Relaxed structures from a DFT study of Sb on Al's site in InAl7N8 (Cm)

They can include metastable forms and reference structures, such as a clean host or a free molecule. Learned potentials proposed many of the starting structures, and made any amorphous part.

A periodic cell (Al27In4N32Sb, charge +1, atomic moments summing to 0.7 μB), relaxed in r2SCAN:
64
Lattice="-5.0701 6.3149 5.4776 5.0701 6.3149 -5.4776 -5.1002 6.3149 -5.4806" pbc="T T T"
Al -0.029 11.03 -8.2
Al -2.626 9.51 -7.387
N -0.737 9.464 -7.44
Al -2.512 12.62 -7.296
N -0.606 12.602 -7.28
Al -2.613 15.796 -7.287
N -3.287 9.679 -5.603
N 1.981 6.307 -5.471
In 0.064 9.5 -5.52
N 2.164 9.469 -5.473
In -5.081 12.627 -5.479
N -2.975 12.666 -5.473
Al -0.037 12.621 -5.431
Al -5.11 15.776 -5.431
N -3.166 15.789 -5.445
N -0.452 7.743 -4.473
Al 2.56 7.89 -4.517
N -5.708 8.012 -4.462
Sb -2.523 7.983 -4.485
Al -2.548 11.111 -4.529
N -0.672 11.136 -4.471
Al -2.543 14.22 -4.522
N -5.755 14.313 -4.464
N -5.735 17.248 -4.464
N -5.769 10.958 -4.45
N 1.894 4.786 -2.75
N -3.185 4.714 -2.705
Al -0.018 4.76 -2.738
Al -5.171 7.897 -2.677
Al 0.056 7.865 -2.672
N 1.949 7.878 -2.7
Al -5.096 11.025 -2.724
N -3.179 11.016 -2.719
Al -0.016 11.053 -2.728
Al -5.1 14.218 -2.727
N -3.19 14.22 -2.719
N -3.26 7.877 -2.499
N -0.723 6.319 -1.963
N -0.709 12.623 -1.987
N -0.599 3.157 -1.853
N -5.808 9.484 -1.949
Al -7.568 12.621 -1.867
Al -2.591 12.629 -1.851
Al -2.499 3.142 -1.845
Al -2.486 9.497 -1.767
N -0.571 9.457 -1.812
N -5.653 12.623 -1.813
Al -2.6 6.255 -1.746
Al -0.112 3.199 0
In -5.061 9.459 -0.001
N -2.952 9.476 0.042
N -8.065 12.571 -0.022
Al -5.015 12.568 -0.001
In -0.034 12.617 -0.027
N -3.159 6.29 0.072
Al -2.532 4.73 0.985
N -5.737 7.775 1.009
Al -2.528 7.885 0.962
Al -7.606 11.01 0.973
Al -2.509 11.054 0.953
N -5.737 11.165 0.996
Al -5.083 7.875 2.744
N -3.179 4.746 2.78
N -3.167 7.876 2.772

A periodic cell (Al27In4N32Sb, charge +2), relaxed in r2SCAN:
64
Lattice="-5.0701 6.3149 5.4776 5.0701 6.3149 -5.4776 -5.1002 6.3149 -5.4806" pbc="T T T"
Al -0.02 10.972 -8.221
N -0.75 9.467 -7.44
Al -2.633 9.464 -7.317
Al -2.603 12.599 -7.286
N -0.639 12.565 -7.251
Al -2.71 15.81 -7.28
N -2.974 6.322 -5.474
N 1.911 6.303 -5.46
N -3.174 9.467 -5.452
In 0.003 9.484 -5.501
N 2.112 9.475 -5.478
In -5.097 12.64 -5.46
N -2.987 12.625 -5.461
Al -0.033 6.318 -5.443
Al -0.015 12.617 -5.37
Al -5.121 15.782 -5.423
N -3.177 15.794 -5.435
Al -2.492 7.898 -4.59
Al 2.454 7.885 -4.555
N -5.798 7.995 -4.573
N -0.639 7.794 -4.461
N -5.749 10.922 -4.456
Al -2.554 11.049 -4.522
N -0.68 11.149 -4.466
Al -2.56 14.207 -4.519
N -5.763 14.324 -4.455
N -5.757 17.271 -4.465
N -3.193 4.726 -2.708
N 1.885 4.745 -2.718
Al -0.023 4.76 -2.725
Sb -5.116 7.916 -2.726
N -3.1 7.905 -2.715
Al -0.003 7.88 -2.718
N 1.933 7.876 -2.71
N -3.192 11.021 -2.71
Al -5.089 11.104 -2.732
Al -0.018 11.071 -2.735
Al -5.107 14.228 -2.719
N -3.196 14.228 -2.714
N -0.695 6.325 -1.95
N -0.737 12.631 -1.991
N -5.848 9.559 -1.9
Al -2.507 3.149 -1.834
N -0.589 3.163 -1.833
Al -2.553 6.257 -1.788
Al -2.448 9.528 -1.794
N -0.55 9.475 -1.807
Al -7.588 12.64 -1.837
N -5.671 12.641 -1.809
Al -2.619 12.636 -1.834
In 0.03 12.578 -0.076
Al -0.006 3.203 -0.022
N -3.151 6.312 0.029
N -2.956 9.472 0.005
In -5.056 9.506 0.075
Al -2.53 4.725 0.963
N -5.748 7.788 0.999
Al -2.532 7.895 0.964
Al -7.625 11.059 0.959
Al -2.534 11.056 0.959
N -5.757 11.19 1.021
Al -5.095 7.88 2.748
N -3.177 4.763 2.765
N -3.186 7.874 2.762

A periodic cell (Al27In4N32Sb), relaxed in r2SCAN:
64
Lattice="-5.0701 6.3149 5.4776 5.0701 6.3149 -5.4776 -5.1002 6.3149 -5.4806" pbc="T T T"
Al -0.038 10.945 -8.208
N -0.742 9.418 -7.435
Al -2.622 9.458 -7.317
Al -2.601 12.559 -7.277
Al -2.755 15.85 -7.276
N -0.747 12.331 -7.204
In -5.068 6.324 -5.456
N -3.157 9.465 -5.458
In 0.018 9.516 -5.5
N 2.133 9.466 -5.455
In -5.103 12.646 -5.473
Al -0.003 6.308 -5.447
N 1.943 6.31 -5.434
Al -5.103 9.487 -5.428
N -3.006 12.627 -5.439
Al -0.049 12.612 -5.422
Al -5.128 15.786 -5.42
N -3.203 15.79 -5.411
Al -2.44 7.891 -4.599
N -0.574 7.795 -4.503
Al 2.511 7.892 -4.483
N -5.748 10.948 -4.461
Al -2.56 11.047 -4.515
Al -2.56 14.208 -4.513
N -5.777 14.325 -4.457
N -5.754 17.26 -4.467
N -5.748 8.018 -4.398
N -0.694 11.156 -4.434
N -2.875 7.904 -2.792
N -3.184 4.712 -2.707
Al -0.019 4.721 -2.723
N 1.866 4.711 -2.732
Al -0.029 7.872 -2.729
N 1.905 7.869 -2.671
N -3.193 11.029 -2.696
Al -5.11 11.134 -2.722
Al -0.041 11.098 -2.711
Al -5.096 14.223 -2.725
N -3.185 14.225 -2.703
Sb -5.042 7.952 -2.432
N -0.662 6.289 -1.958
N -6.006 9.802 -1.87
N -0.727 12.644 -1.919
Al -2.495 3.146 -1.813
N -0.582 3.141 -1.79
Al -2.53 6.283 -1.831
Al -2.432 9.492 -1.82
N -0.526 9.488 -1.797
Al -7.58 12.624 -1.842
Al -2.605 12.636 -1.808
N -5.657 12.685 -1.806
N -3.148 6.308 0.005
In -5.077 9.487 0.004
N -2.95 9.475 -0.004
N -8.029 12.627 -0.008
Al -2.531 4.737 0.965
N -5.755 7.783 1.024
Al -2.551 7.893 0.95
Al -2.529 11.043 0.961
Al -7.61 11.052 0.955
N -5.74 11.177 1.027
N -3.235 4.799 2.736
Al -5.093 7.87 2.764
N -3.185 7.868 2.759

A periodic cell (Al27In4N32Sb, charge -2), relaxed in r2SCAN:
64
Lattice="-5.0701 6.3149 5.4776 5.0701 6.3149 -5.4776 -5.1002 6.3149 -5.4806" pbc="T T T"
Al -0.029 11.031 -8.212
N -0.734 9.447 -7.472
Al -2.612 9.468 -7.322
Al -2.661 12.602 -7.283
Al -2.77 15.804 -7.322
N -0.827 12.323 -7.121
N -3.164 9.458 -5.451
N 2.045 9.525 -5.491
In -0.037 9.553 -5.517
In -5.103 12.661 -5.475
In -5.052 6.414 -5.356
N -3.024 12.633 -5.418
Al -0.052 12.647 -5.425
Al -5.099 15.832 -5.403
N -3.179 15.784 -5.413
N -0.534 7.775 -4.61
Al -2.42 7.869 -4.561
Al 2.394 7.919 -4.518
N -5.748 10.969 -4.494
Al -2.562 11.051 -4.5
Al -2.55 14.212 -4.508
N -5.754 14.344 -4.465
N -5.755 17.285 -4.459
N -0.696 11.18 -4.406
Al 0.004 4.688 -2.778
N -3.153 4.713 -2.718
N 1.88 4.711 -2.733
Al -0.254 7.885 -2.741
N 1.786 7.864 -2.697
N -2.341 7.965 -2.714
N -3.192 11.027 -2.687
Al -5.131 11.056 -2.744
Al -0.008 11.134 -2.687
Al -5.091 14.224 -2.727
N -3.182 14.224 -2.697
Sb -4.862 7.685 -2.584
N -6.024 9.666 -1.991
N -0.606 6.195 -1.945
Al -7.574 12.624 -1.854
N -5.658 12.649 -1.862
N -0.702 12.659 -1.891
N -0.582 3.148 -1.834
Al -2.496 3.156 -1.813
Al -2.472 6.292 -1.832
Al -2.368 9.53 -1.772
Al -2.584 12.635 -1.8
N -0.451 9.587 -1.741
In -5.05 9.371 -0.162
Al -0.049 3.18 0.016
N -3.128 6.318 0.015
N -2.917 9.5 0.027
N -7.988 12.616 -0.027
Al -5.078 12.58 -0.02
N -3.158 12.605 0.018
N -0.859 1.801 0.895
Al -2.531 7.913 0.943
Al -7.576 11.04 0.934
Al -2.53 4.74 0.951
N -5.758 7.786 1.048
N -5.701 11.101 0.957
Al -2.523 11.062 0.963
N -3.211 4.813 2.722
Al -5.09 7.874 2.772
N -3.173 7.876 2.755

A periodic cell (Al27In4N32Sb, charge -2, atomic moments summing to 1 μB), relaxed in r2SCAN:
64
Lattice="-5.0701 6.3149 5.4776 5.0701 6.3149 -5.4776 -5.1002 6.3149 -5.4806" pbc="T T T"
Al -0.042 11.038 -8.184
N -0.726 9.43 -7.482
Al -2.599 9.47 -7.335
Al -2.61 12.601 -7.281
Al -2.811 15.793 -7.295
N -0.795 12.336 -7.119
N -3.14 9.473 -5.479
N 2.042 9.52 -5.49
In -0.045 9.551 -5.527
In -5.092 12.637 -5.45
In -5.063 6.372 -5.413
N -3.016 12.637 -5.416
Al -0.06 12.614 -5.439
Al -5.106 15.823 -5.387
N -3.193 15.787 -5.39
N -0.528 7.776 -4.608
Al -2.421 7.89 -4.552
Al 2.349 7.9 -4.52
N -5.763 10.941 -4.477
Al -2.554 11.055 -4.506
Al -2.546 14.211 -4.51
N -5.762 14.33 -4.464
N -0.691 11.166 -4.399
N -5.754 17.288 -4.448
Al 0.013 4.689 -2.756
Sb -4.801 8.017 -2.797
N -3.169 4.731 -2.712
N 1.888 4.71 -2.744
N -2.279 7.933 -2.694
Al -0.257 7.86 -2.725
N 1.781 7.855 -2.691
Al -5.111 11.013 -2.738
N -3.168 11.049 -2.688
Al -0.007 11.125 -2.688
Al -5.088 14.208 -2.73
N -3.177 14.229 -2.699
N -0.604 6.17 -1.911
N -6.058 9.665 -1.907
N -5.656 12.627 -1.863
N -0.704 12.662 -1.917
N -0.581 3.139 -1.83
Al -2.5 3.165 -1.814
Al -2.483 6.294 -1.818
Al -2.37 9.526 -1.791
Al -7.57 12.62 -1.85
Al -2.585 12.643 -1.808
N -0.445 9.588 -1.727
In -5.067 9.421 -0.098
Al -0.029 3.163 0.03
N -3.147 6.32 0.016
N -2.938 9.486 0.015
N -8.002 12.625 -0.015
Al -5.086 12.582 -0.021
N -3.17 12.589 0.008
N -0.898 1.74 0.843
Al -2.535 7.899 0.942
Al -2.541 4.736 0.955
N -5.739 7.783 1.021
Al -7.593 11.048 0.952
N -5.719 11.125 0.986
Al -2.525 11.057 0.957
N -3.208 4.804 2.733
Al -5.084 7.876 2.759
N -3.17 7.872 2.752

A periodic cell (Al27In4N32Sb, charge -4), relaxed in r2SCAN:
64
Lattice="-5.0701 6.3149 5.4776 5.0701 6.3149 -5.4776 -5.1002 6.3149 -5.4806" pbc="T T T"
Al -0.022 10.919 -8.193
N -0.731 9.281 -7.538
Al -2.565 9.505 -7.335
Al -2.474 12.61 -7.283
Al -2.709 15.793 -7.325
N -0.771 11.693 -6.729
In -0.068 9.666 -5.573
N -2.956 6.336 -5.467
N 1.921 6.311 -5.452
N -3.139 9.522 -5.481
N 2.037 9.556 -5.492
N -3.008 12.669 -5.421
Al -5.093 15.793 -5.402
N -3.166 15.789 -5.411
In -5.088 6.407 -5.256
Al -0.033 12.573 -5.308
N -0.574 7.83 -4.654
Al -2.431 7.943 -4.588
Al 2.434 7.958 -4.493
N -5.73 11.012 -4.505
Al -2.516 11.092 -4.498
Al -2.528 14.218 -4.501
N -5.743 14.296 -4.498
N -5.776 17.214 -4.458
N -0.691 11.146 -4.206
Al -0.009 4.753 -2.789
Al -0.298 7.938 -2.782
N -2.488 8.038 -2.772
Al -5.105 11.074 -2.752
Al -5.062 14.143 -2.768
N -3.152 4.686 -2.744
N 1.877 4.743 -2.744
N 1.664 7.951 -2.732
N -3.19 11.079 -2.683
N -3.155 14.221 -2.692
Al 0.014 11.122 -2.565
Sb -5.303 7.374 -2.406
N -0.727 6.248 -2.001
Al -2.654 6.383 -1.883
N -5.975 9.754 -1.949
N -5.657 12.641 -1.854
Al -2.482 3.178 -1.806
N -0.568 3.202 -1.848
Al -2.413 9.551 -1.8
Al -7.57 12.643 -1.823
Al -2.553 12.65 -1.785
N -0.674 12.677 -1.817
N -0.518 9.577 -1.691
In 0.017 6.346 -0.102
In -5.093 9.353 -0.142
Al -0.003 3.236 -0.003
N -2.972 9.478 0.012
Al -5.075 12.625 -0.022
N -3.125 6.328 0.06
N -0.808 1.873 0.804
Al -7.571 11.057 0.938
N -5.701 11.137 0.946
Al -2.517 4.757 0.967
Al -2.525 7.906 0.957
Al -2.542 11.057 0.958
N -5.743 7.779 1.111
N -3.19 4.822 2.766
Al -5.077 7.893 2.826
N -3.173 7.891 2.771

A periodic cell (Al27In4N32Sb, charge -3, atomic moments summing to 0.5 μB), relaxed in r2SCAN:
64
Lattice="-5.0701 6.3149 5.4776 5.0701 6.3149 -5.4776 -5.1002 6.3149 -5.4806" pbc="T T T"
Al -0.015 10.893 -8.168
N -0.736 9.279 -7.521
Al -2.575 9.496 -7.33
Al -2.458 12.612 -7.286
Al -2.741 15.788 -7.316
N -0.746 11.765 -6.77
In -0.062 9.648 -5.566
N -2.964 6.341 -5.467
N 1.923 6.309 -5.454
N -3.149 9.512 -5.475
N 2.049 9.549 -5.492
N -3 12.665 -5.424
Al -5.092 15.803 -5.387
N -3.162 15.797 -5.406
In -5.088 6.386 -5.337
Al -0.023 12.544 -5.303
N -0.573 7.823 -4.647
Al -2.428 7.94 -4.579
Al 2.403 7.948 -4.494
N -5.735 10.992 -4.496
Al -2.522 11.085 -4.5
Al -2.53 14.216 -4.508
N -5.744 14.302 -4.489
N -5.758 17.248 -4.431
N -0.69 11.133 -4.222
Al -0.001 4.755 -2.772
Al -0.305 7.934 -2.769
N -2.465 8.024 -2.757
Al -5.102 11.055 -2.752
Al -5.067 14.137 -2.76
N -3.163 4.711 -2.736
N 1.884 4.743 -2.74
N 1.649 7.954 -2.73
N -3.195 11.067 -2.684
N -3.158 14.225 -2.698
Al 0.016 11.114 -2.58
Sb -5.368 7.533 -2.508
N -0.711 6.241 -1.979
N -5.957 9.674 -1.952
Al -2.617 6.378 -1.865
N -0.687 12.679 -1.855
Al -2.487 3.183 -1.812
N -0.572 3.189 -1.847
Al -2.404 9.55 -1.795
Al -7.573 12.647 -1.824
N -5.659 12.614 -1.85
Al -2.567 12.647 -1.796
N -0.513 9.589 -1.678
In 0.026 6.342 -0.08
In -5.081 9.408 -0.088
Al -0.004 3.224 -0.003
N -2.965 9.486 0.017
Al -5.074 12.627 -0.016
N -3.133 6.335 0.05
N -0.804 1.837 0.83
Al -7.584 11.069 0.946
Al -2.52 4.758 0.962
Al -2.523 7.908 0.957
Al -2.532 11.065 0.967
N -5.712 11.15 0.961
N -5.732 7.774 1.065
N -3.178 4.815 2.77
Al -5.079 7.893 2.797
N -3.176 7.887 2.767

A periodic cell (Al27In4N32Sb, charge -1, atomic moments summing to 0.5 μB), relaxed in r2SCAN:
64
Lattice="-5.0701 6.3149 5.4776 5.0701 6.3149 -5.4776 -5.1002 6.3149 -5.4806" pbc="T T T"
Al -0.041 11.016 -8.201
N -0.739 9.448 -7.46
Al -2.617 9.463 -7.318
Al -2.663 12.603 -7.285
Al -2.773 15.796 -7.311
N -0.803 12.395 -7.163
N -3.168 9.454 -5.451
In -0.011 9.543 -5.517
N 2.075 9.512 -5.489
In -5.092 12.652 -5.453
In -5.069 6.37 -5.434
N -3.011 12.627 -5.422
Al -0.055 12.627 -5.419
Al -5.093 15.824 -5.4
N -3.171 15.79 -5.412
N -0.522 7.78 -4.601
Al -2.399 7.885 -4.567
N -5.925 8.071 -4.565
Al 2.394 7.906 -4.519
N -5.751 10.95 -4.48
Al -2.562 11.042 -4.503
Al -2.548 14.21 -4.513
N -5.759 14.341 -4.463
N -5.748 17.287 -4.455
N -0.691 11.166 -4.419
Al 0.006 4.699 -2.76
N -3.175 4.737 -2.711
N 1.886 4.71 -2.734
Al -0.246 7.88 -2.733
N 1.799 7.864 -2.7
N -2.363 7.955 -2.719
N -3.194 11.019 -2.69
Al -5.124 11.054 -2.738
Al 0.001 11.122 -2.699
Al -5.097 14.221 -2.724
N -3.186 14.227 -2.703
Sb -4.957 7.78 -2.627
N -5.99 9.612 -1.968
N -0.603 6.201 -1.923
N -0.712 12.656 -1.928
N -0.586 3.144 -1.835
Al -2.501 3.162 -1.824
Al -2.471 6.302 -1.825
Al -2.358 9.528 -1.782
Al -7.578 12.63 -1.844
N -5.662 12.636 -1.849
Al -2.594 12.633 -1.815
N -0.448 9.581 -1.741
In -5.062 9.433 -0.088
Al -0.043 3.178 0.009
N -3.144 6.322 0.008
N -2.936 9.489 0.013
N -8.013 12.634 -0.011
Al -5.068 12.591 -0.013
N -3.146 12.602 0.014
Al -2.529 4.742 0.95
Al -2.535 7.907 0.944
Al -7.595 11.055 0.947
N -5.746 7.789 1.022
N -5.719 11.134 0.979
Al -2.521 11.054 0.959
N -3.191 4.801 2.733
Al -5.089 7.876 2.756
N -3.175 7.874 2.755

A periodic cell (Al27In4N32Sb, charge +1, atomic moments summing to 0.7 μB), relaxed in r2SCAN:
64
Lattice="-5.0701 6.3149 5.4776 5.0701 6.3149 -5.4776 -5.1002 6.3149 -5.4806" pbc="T T T"
Al -0.027 10.956 -8.208
N -0.745 9.441 -7.429
Al -2.627 9.46 -7.311
Al -2.6 12.578 -7.274
Al -2.738 15.83 -7.271
N -0.695 12.434 -7.217
N -2.965 6.316 -5.474
Al -5.104 9.5 -5.458
N -3.163 9.466 -5.45
In 0.014 9.497 -5.492
N 2.126 9.47 -5.459
In -5.097 12.644 -5.461
Al -0.016 6.313 -5.438
N 1.93 6.308 -5.44
N -2.994 12.625 -5.442
Al -0.032 12.608 -5.387
Al -5.123 15.785 -5.414
N -3.189 15.792 -5.416
Al -2.466 7.894 -4.589
N -0.606 7.792 -4.473
Al 2.491 7.888 -4.511
N -5.767 8.007 -4.475
N -5.746 10.938 -4.454
Al -2.556 11.046 -4.511
Al -2.558 14.208 -4.51
N -5.755 17.264 -4.46
N -0.686 11.148 -4.44
N -5.77 14.324 -4.45
N -2.972 7.905 -2.75
N -3.186 4.719 -2.702
Al -0.019 4.739 -2.718
N 1.878 4.727 -2.718
Al -0.009 7.875 -2.717
N 1.923 7.872 -2.683
N -3.19 11.025 -2.696
Al -5.096 11.126 -2.724
Al -0.026 11.085 -2.715
Al -5.1 14.226 -2.716
N -3.189 14.226 -2.702
Sb -5.077 7.938 -2.566
N -0.674 6.306 -1.949
N -5.935 9.692 -1.888
N -0.73 12.637 -1.949
Al -2.499 3.148 -1.817
N -0.584 3.152 -1.805
Al -2.537 6.27 -1.804
Al -2.434 9.51 -1.802
N -0.532 9.479 -1.795
Al -7.585 12.636 -1.833
Al -2.61 12.637 -1.815
N -5.665 12.665 -1.8
N -3.15 6.309 0.021
In -5.068 9.494 0.038
N -2.954 9.473 0.004
In -10.139 12.612 -0.021
Al -2.528 4.731 0.97
N -5.748 7.784 1.015
Al -2.542 7.894 0.961
Al -2.531 11.049 0.966
Al -7.615 11.055 0.964
N -5.745 11.18 1.029
N -3.202 4.782 2.758
Al -5.093 7.876 2.761
N -3.184 7.872 2.764

A periodic cell (Al27In4N32Sb, charge -1, atomic moments summing to 0.6 μB), relaxed in r2SCAN:
64
Lattice="-5.0701 6.3149 5.4776 5.0701 6.3149 -5.4776 -5.1002 6.3149 -5.4806" pbc="T T T"
Al 0.033 11.043 -8.188
N -0.759 9.509 -7.434
Sb -2.739 12.622 -7.386
Al -2.651 9.442 -7.317
Al -2.646 15.838 -7.309
N -3.017 6.333 -5.47
In 5.047 6.333 -5.458
N -3.178 9.512 -5.463
In -0.002 9.507 -5.482
N 2.103 9.534 -5.48
N -3.175 15.784 -5.459
Al -0.043 6.33 -5.445
N 1.912 6.329 -5.433
Al -5.128 9.495 -5.427
Al -5.123 15.799 -5.428
N -3.036 12.65 -5.161
Al -2.557 7.921 -4.557
Al 2.522 7.955 -4.555
N -0.7 7.803 -4.52
N -5.768 8.025 -4.437
N -5.734 10.954 -4.448
Al -2.545 11.043 -4.439
N -0.659 11.177 -4.435
N -5.733 14.34 -4.449
Al -2.545 14.252 -4.438
N -5.767 17.269 -4.439
N 1.687 4.469 -2.906
N 1.703 8.15 -2.875
N -3.133 4.643 -2.774
N -3.128 8.02 -2.781
Al -0.167 4.745 -2.743
Al -5.03 7.938 -2.713
Al -0.166 7.91 -2.738
Al -5.104 11.043 -2.709
Al -0.013 11.084 -2.695
Al -5.105 14.248 -2.71
N -3.2 11.04 -2.648
N -3.201 14.255 -2.647
N -0.89 6.329 -1.994
N -5.825 9.467 -1.954
N -0.73 12.646 -1.943
N -0.613 3.143 -1.778
Al -2.504 3.17 -1.807
Al -2.873 6.332 -1.808
Al -2.499 9.491 -1.817
N -0.606 9.517 -1.783
Al -7.591 12.641 -1.808
N -5.672 12.645 -1.813
Al -2.618 12.647 -1.812
N -4.959 6.336 -1.744
In -0.038 6.332 -0.066
N -2.959 9.437 -0.016
In -5.062 9.472 -0.001
Al -4.993 6.334 0.117
N -3.061 6.329 0.162
Al -2.547 11.013 0.916
Al -7.633 11.06 0.924
Al -2.502 4.752 0.999
N -5.728 7.805 1.045
Al -2.5 7.907 0.995
N -5.78 11.174 0.955
N -3.173 4.795 2.798
Al -5.082 7.894 2.785
N -3.172 7.853 2.795

A periodic cell (Al27In4N32Sb, charge -1, atomic moments summing to 0.5 μB), relaxed in r2SCAN:
64
Lattice="-5.0701 6.3149 5.4776 5.0701 6.3149 -5.4776 -5.1002 6.3149 -5.4806" pbc="T T T"
Al 0.059 11.009 -8.207
Sb -2.387 12.841 -7.459
N -0.764 9.501 -7.437
Al -2.667 9.468 -7.292
Al -2.66 15.798 -7.31
N -3.033 6.309 -5.468
Al -0.063 6.318 -5.453
N 1.882 6.325 -5.457
In 5.027 6.316 -5.452
N -3.201 9.475 -5.451
In -0.015 9.489 -5.48
N 2.091 9.504 -5.499
N -3.198 15.77 -5.468
N -3.118 12.574 -5.351
Al -2.584 7.901 -4.556
Al 2.498 7.92 -4.553
N -0.737 7.787 -4.532
Al -2.584 11.025 -4.487
Al -2.575 14.185 -4.535
N -5.752 14.339 -4.451
N -5.775 8.016 -4.436
N -5.763 10.922 -4.447
N -0.688 11.169 -4.447
N -5.772 17.248 -4.439
N 1.621 8.146 -2.896
N -3.112 4.622 -2.782
Al -0.218 7.916 -2.754
N -3.121 8.01 -2.756
N 1.702 4.618 -2.737
Al -0.165 4.745 -2.725
Al -5.017 7.94 -2.713
Al -5.119 11.045 -2.718
N -3.215 11.043 -2.68
Al -0.037 11.072 -2.698
Al -5.121 14.236 -2.716
N -3.211 14.213 -2.709
N -0.853 6.325 -1.981
N -5.82 9.474 -1.963
N -0.744 12.634 -1.941
Al -2.512 3.129 -1.837
N -0.623 3.127 -1.789
Al -2.849 6.309 -1.808
Al -2.526 9.511 -1.789
N -0.642 9.515 -1.781
Al -7.618 12.638 -1.814
N -5.698 12.638 -1.821
Al -2.632 12.632 -1.823
N -4.923 6.294 -1.746
Al -0.042 3.159 0.046
In -0.111 6.311 -0.038
In -5.093 9.45 0
N -2.985 9.482 0.038
Al -0.04 9.478 0.043
Al -4.978 6.312 0.12
N -3.052 6.325 0.166
Al -7.632 11.033 0.915
Al -2.524 4.723 0.998
N -5.753 7.765 1.032
Al -2.518 7.923 1.005
Al -2.566 11.075 1.006
N -5.773 11.159 0.968
N -3.193 4.776 2.795
Al -5.105 7.879 2.778
N -3.193 7.875 2.796

A periodic cell (Al27In4N32Sb, charge -2), relaxed in r2SCAN:
64
Lattice="-5.0701 6.3149 5.4776 5.0701 6.3149 -5.4776 -5.1002 6.3149 -5.4806" pbc="T T T"
Al 0.075 10.973 -8.164
N -0.648 9.399 -7.44
Al -2.653 15.802 -7.362
Al -2.564 9.545 -7.299
Sb -2.238 12.267 -7.206
Al -0.029 6.319 -5.47
N 1.925 6.325 -5.473
In 5.043 6.309 -5.46
Al -5.12 9.465 -5.455
N -3.189 9.467 -5.465
In 0.046 9.47 -5.462
N 2.149 9.527 -5.537
N -3.173 15.78 -5.485
Al -5.122 15.793 -5.438
N -3.106 12.652 -5.272
N -0.728 7.771 -4.553
Al -2.565 7.904 -4.576
Al 2.51 7.946 -4.52
N -5.715 10.927 -4.469
Al -2.519 11.035 -4.547
Al -2.543 14.233 -4.512
N -5.719 14.334 -4.458
N -5.762 8.005 -4.449
N -0.618 11.164 -4.433
N -5.772 17.255 -4.413
N 1.614 8.326 -2.995
N 1.658 4.503 -2.929
N -3.093 4.634 -2.802
Al -0.156 4.741 -2.785
Al -0.121 7.937 -2.783
N -3.109 8.013 -2.791
Al -5.028 7.924 -2.725
Al -5.079 11.021 -2.735
N -3.171 11.041 -2.711
Al 0.03 11.057 -2.692
Al -5.052 14.184 -2.735
N -3.154 14.213 -2.712
N -0.812 6.334 -2.02
N -5.805 9.457 -1.975
N -0.694 12.637 -1.957
Al -2.479 3.14 -1.853
N -0.599 3.134 -1.813
Al -2.812 6.33 -1.838
Al -2.493 9.499 -1.841
N -0.624 9.528 -1.768
N -5.648 12.611 -1.838
Al -2.581 12.628 -1.844
Al -7.571 12.664 -1.823
N -4.873 6.326 -1.744
In -0.089 6.324 -0.075
N -2.963 9.443 -0.029
In -5.065 9.455 -0.021
N -8.093 12.632 -0.01
Al -4.91 6.304 0.131
N -2.998 6.329 0.152
Al -7.625 11.047 0.885
Al -2.569 11.03 0.913
N -5.781 11.16 0.917
Al -2.481 4.72 0.993
N -5.715 7.768 1.016
Al -2.482 7.929 1.004
N -3.136 4.832 2.788
Al -5.047 7.892 2.77
N -3.136 7.898 2.795
